Relaxed structures from a DFT study of CH3NC(CH3)(O)NCH3 adsorbed on Ru(10-15)

They can include metastable forms and reference structures, such as a clean host or a free molecule. Learned potentials proposed many of the starting structures, and made any amorphous part.

A slab (C4H9N2ORu80), relaxed in rev-vdW-DF2 with the first 40 atoms held:
96
Lattice="12.5651 0 0 -1.1695 10.7792 0 0 0 25" pbc="T T F"
Ru 6.883 0.747 6
Ru 6.591 3.442 6
Ru 6.299 6.136 6
Ru 6.006 8.831 6
Ru 0.308 0.034 6.134
Ru 0.016 2.728 6.134
Ru -0.276 5.423 6.134
Ru -0.569 8.118 6.134
Ru 4.544 1.856 6.803
Ru 4.252 4.551 6.803
Ru 3.96 7.246 6.803
Ru 3.667 9.941 6.803
Ru 10.535 1.143 6.937
Ru 10.242 3.838 6.937
Ru 9.95 6.533 6.937
Ru 9.657 9.227 6.937
Ru 2.498 0.271 7.607
Ru 2.205 2.966 7.607
Ru 1.913 5.661 7.607
Ru 1.621 8.355 7.607
Ru 8.196 2.252 7.741
Ru 7.903 4.947 7.741
Ru 7.611 7.642 7.741
Ru 7.318 10.337 7.741
Ru 0.159 1.381 8.411
Ru -0.134 4.075 8.411
Ru -0.426 6.77 8.411
Ru -0.718 9.465 8.411
Ru 6.149 0.667 8.544
Ru 5.857 3.362 8.544
Ru 5.564 6.057 8.544
Ru 5.272 8.752 8.544
Ru 10.385 2.49 9.214
Ru 10.092 5.185 9.214
Ru 9.8 7.88 9.214
Ru 9.508 10.574 9.214
Ru 3.81 1.777 9.348
Ru 3.518 4.471 9.348
Ru 3.225 7.166 9.348
Ru 2.933 9.861 9.348
Ru 8.358 0.894 10.023
Ru 8.047 3.6 10.001
Ru 7.772 6.309 10.021
Ru 1.762 0.19 10.112
Ru 1.474 2.882 10.114
Ru 1.183 5.584 10.114
Ru 0.882 8.276 10.112
Ru 7.486 8.992 10.053
Ru 5.997 2.018 10.793
Ru 5.702 4.703 10.797
Ru 5.412 7.41 10.796
Ru 5.121 10.097 10.795
Ru 11.972 1.305 10.944
Ru 11.674 3.993 10.939
Ru 11.388 6.682 10.943
Ru 11.103 9.385 10.924
Ru 3.92 0.423 11.649
Ru 3.629 3.125 11.624
Ru 3.342 5.816 11.641
Ru 3.038 8.508 11.636
Ru 9.626 2.43 11.703
Ru 9.337 5.08 11.702
Ru 9.012 7.783 11.854
Ru 8.718 10.5 11.857
Ru 1.591 1.53 12.336
Ru 1.277 4.23 12.322
Ru 1.002 6.924 12.337
Ru 0.712 9.621 12.34
Ru 7.498 0.849 12.47
Ru 7.25 3.514 12.468
Ru 6.919 6.172 12.468
Ru 6.662 8.904 12.512
Ru 11.931 2.68 13.1
Ru 11.641 5.33 13.101
Ru 11.325 8.061 13.075
Ru 11.035 10.723 13.075
Ru 5.292 1.946 13.225
Ru 5.006 4.626 13.229
Ru 4.677 7.304 13.237
Ru 4.382 10.038 13.237
N 9.438 7.961 13.946
N 9.173 10.408 13.953
H 10.02 1.715 14.178
H 9.575 5.853 14.157
O 7.359 8.973 14.428
C 8.715 9.119 14.611
C 9.243 6.733 14.744
C 9.89 0.781 14.76
H 8.809 0.701 14.992
H 8.168 6.575 14.97
H 10.46 0.873 15.698
H 9.815 6.759 15.685
C 9.01 9.144 16.119
H 10.088 9.253 16.309
H 8.646 8.224 16.586
H 8.467 9.966 16.594

A slab (C4H9N2ORu80), relaxed in rev-vdW-DF2 with the first 40 atoms held:
96
Lattice="12.5651 0 0 -1.1695 10.7792 0 0 0 25" pbc="T T F"
Ru 6.883 0.747 6
Ru 6.591 3.442 6
Ru 6.299 6.136 6
Ru 6.006 8.831 6
Ru 0.308 0.034 6.134
Ru 0.016 2.728 6.134
Ru -0.276 5.423 6.134
Ru -0.569 8.118 6.134
Ru 4.544 1.856 6.803
Ru 4.252 4.551 6.803
Ru 3.96 7.246 6.803
Ru 3.667 9.941 6.803
Ru 10.535 1.143 6.937
Ru 10.242 3.838 6.937
Ru 9.95 6.533 6.937
Ru 9.657 9.227 6.937
Ru 2.498 0.271 7.607
Ru 2.205 2.966 7.607
Ru 1.913 5.661 7.607
Ru 1.621 8.355 7.607
Ru 8.196 2.252 7.741
Ru 7.903 4.947 7.741
Ru 7.611 7.642 7.741
Ru 7.318 10.337 7.741
Ru 0.159 1.381 8.411
Ru -0.134 4.075 8.411
Ru -0.426 6.77 8.411
Ru -0.718 9.465 8.411
Ru 6.149 0.667 8.544
Ru 5.857 3.362 8.544
Ru 5.564 6.057 8.544
Ru 5.272 8.752 8.544
Ru 10.385 2.49 9.214
Ru 10.092 5.185 9.214
Ru 9.8 7.88 9.214
Ru 9.508 10.574 9.214
Ru 3.81 1.777 9.348
Ru 3.518 4.471 9.348
Ru 3.225 7.166 9.348
Ru 2.933 9.861 9.348
Ru 8.359 0.909 10.021
Ru 8.059 3.608 10.043
Ru 7.774 6.286 10.024
Ru 7.467 8.991 10.002
Ru 1.772 0.192 10.112
Ru 1.465 2.884 10.11
Ru 1.179 5.58 10.112
Ru 0.889 8.27 10.116
Ru 6.002 2.022 10.794
Ru 5.7 4.71 10.787
Ru 5.413 7.407 10.794
Ru 5.119 10.094 10.799
Ru 11.979 1.288 10.933
Ru 11.69 3.999 10.919
Ru 11.388 6.692 10.942
Ru 11.091 9.38 10.934
Ru 3.934 0.422 11.643
Ru 3.621 3.121 11.635
Ru 3.335 5.814 11.65
Ru 3.047 8.518 11.625
Ru 9.046 7.818 11.711
Ru 8.748 10.471 11.733
Ru 9.596 2.387 11.789
Ru 9.294 5.115 11.863
Ru 1.584 1.529 12.335
Ru 1.284 4.221 12.34
Ru 1.006 6.913 12.338
Ru 0.699 9.621 12.321
Ru 7.527 0.772 12.46
Ru 7.246 3.505 12.527
Ru 6.915 6.234 12.47
Ru 6.673 8.904 12.47
Ru 11.935 2.661 13.066
Ru 11.605 5.342 13.077
Ru 11.344 8.071 13.092
Ru 11.032 10.713 13.085
Ru 5.26 1.912 13.241
Ru 4.959 4.661 13.228
Ru 4.708 7.335 13.224
Ru 4.431 10.013 13.231
O 10.035 2.617 13.839
N 9.736 4.994 13.958
H 9.392 7.053 14.318
N 7.957 3.475 14.426
C 9.373 3.662 14.575
C 9.247 6.083 14.826
H 8.162 5.968 15.022
H 6.192 2.651 15.203
C 7.278 2.716 15.458
H 7.657 1.681 15.565
H 9.788 6.106 15.787
C 9.906 3.543 16.007
H 10.965 3.841 16.012
H 9.84 2.496 16.329
H 7.317 3.213 16.446
H 9.353 4.169 16.718

A slab (C4H9N2ORu80), relaxed in rev-vdW-DF2 with the first 40 atoms held:
96
Lattice="12.5651 0 0 -1.1695 10.7792 0 0 0 25" pbc="T T F"
Ru 6.883 0.747 6
Ru 6.591 3.442 6
Ru 6.299 6.136 6
Ru 6.006 8.831 6
Ru 0.308 0.034 6.134
Ru 0.016 2.728 6.134
Ru -0.276 5.423 6.134
Ru -0.569 8.118 6.134
Ru 4.544 1.856 6.803
Ru 4.252 4.551 6.803
Ru 3.96 7.246 6.803
Ru 3.667 9.941 6.803
Ru 10.535 1.143 6.937
Ru 10.242 3.838 6.937
Ru 9.95 6.533 6.937
Ru 9.657 9.227 6.937
Ru 2.498 0.271 7.607
Ru 2.205 2.966 7.607
Ru 1.913 5.661 7.607
Ru 1.621 8.355 7.607
Ru 8.196 2.252 7.741
Ru 7.903 4.947 7.741
Ru 7.611 7.642 7.741
Ru 7.318 10.337 7.741
Ru 0.159 1.381 8.411
Ru -0.134 4.075 8.411
Ru -0.426 6.77 8.411
Ru -0.718 9.465 8.411
Ru 6.149 0.667 8.544
Ru 5.857 3.362 8.544
Ru 5.564 6.057 8.544
Ru 5.272 8.752 8.544
Ru 10.385 2.49 9.214
Ru 10.092 5.185 9.214
Ru 9.8 7.88 9.214
Ru 9.508 10.574 9.214
Ru 3.81 1.777 9.348
Ru 3.518 4.471 9.348
Ru 3.225 7.166 9.348
Ru 2.933 9.861 9.348
Ru 8.343 0.911 10.008
Ru 8.049 3.604 10.005
Ru 7.782 6.309 10.018
Ru 7.473 8.984 10.023
Ru 1.763 0.192 10.108
Ru 1.47 2.877 10.12
Ru 1.18 5.582 10.113
Ru 0.887 8.273 10.113
Ru 6.001 2.015 10.799
Ru 5.698 4.691 10.8
Ru 5.407 7.412 10.798
Ru 5.112 10.092 10.8
Ru 11.965 1.317 10.936
Ru 11.673 3.997 10.934
Ru 11.377 6.691 10.946
Ru 11.114 9.386 10.928
Ru 3.623 3.122 11.637
Ru 3.344 5.806 11.634
Ru 3.054 8.502 11.638
Ru 3.924 0.423 11.657
Ru 9.621 2.437 11.715
Ru 9.342 5.091 11.729
Ru 8.703 10.521 11.727
Ru 9.017 7.815 11.868
Ru 1.557 1.503 12.345
Ru 1.281 4.221 12.322
Ru 0.985 6.928 12.335
Ru 0.739 9.625 12.318
Ru 7.523 0.84 12.467
Ru 7.249 3.494 12.474
Ru 6.932 6.163 12.46
Ru 6.699 8.866 12.539
Ru 11.914 2.693 13.088
Ru 11.605 5.34 13.088
Ru 11.375 8.068 13.104
Ru 11.018 10.698 13.122
Ru 5.296 1.933 13.233
Ru 4.998 4.616 13.234
Ru 4.685 7.316 13.236
Ru 4.431 10.012 13.235
O 9.003 10.639 13.784
N 8.341 8.359 13.864
H 7.912 6.273 14.27
N 10.522 9.161 14.647
C 9.058 9.456 14.575
C 8.178 7.226 14.792
H 9.14 6.982 15.283
H 7.396 7.417 15.544
H 7.333 9.972 15.724
H -0.321 8.96 15.812
C 8.406 9.809 15.908
C 11.168 9.115 15.963
H 8.839 10.748 16.275
H 11.033 10.057 16.52
H 10.781 8.283 16.578
H 8.53 9.034 16.674
